Relaxed surfaces of YOCl (R-3m)

Miller indices refer to the conventional cell with roughly a = 3.8 Å, c = 27.8 Å. A slab's termination, or an adsorbate's site, needn't be the most stable one. Unless it was free, the lattice is the bulk crystal's, which may come from another functional.

A (0001) slab (4 Cl, 4 O and 4 Y atoms), relaxed in r2SCAN+rVV10:
12
Lattice="3.7823 0 0 -1.8911 3.2755 0 0 0 30.9088" pbc="T T F"
Cl 0 0 7.642
Y 1.891 1.092 9.374
O 0 2.184 9.954
O 1.891 1.092 11.645
Y 0 2.184 12.225
Cl 0 0 13.954
Cl 0 2.184 16.955
Y 0 0 18.684
O 1.891 1.092 19.264
O 0 0 20.955
Y 1.891 1.092 21.535
Cl 0 2.184 23.266

A (0001) slab (6 Cl, 6 O and 6 Y atoms), relaxed in r2SCAN+rVV10 with the first 6 atoms held:
18
Lattice="3.7823 0 0 -1.8911 3.2755 0 0 0 40.21" pbc="T T F"
Cl 0 2.184 16.951
Y 0 0 18.679
O 1.891 1.092 19.259
O 0 0 20.951
Y 1.891 1.092 21.531
Cl 0 2.184 23.259
Cl 0 0 7.642
Y 1.891 1.092 9.374
O 0 2.184 9.954
O 1.891 1.092 11.645
Y 0 2.184 12.225
Cl 0 0 13.954
Cl 1.891 1.092 26.256
Y 0 2.184 27.985
O 0 0 28.565
O 0 2.184 30.256
Y 0 0 30.836
Cl 1.891 1.092 32.568
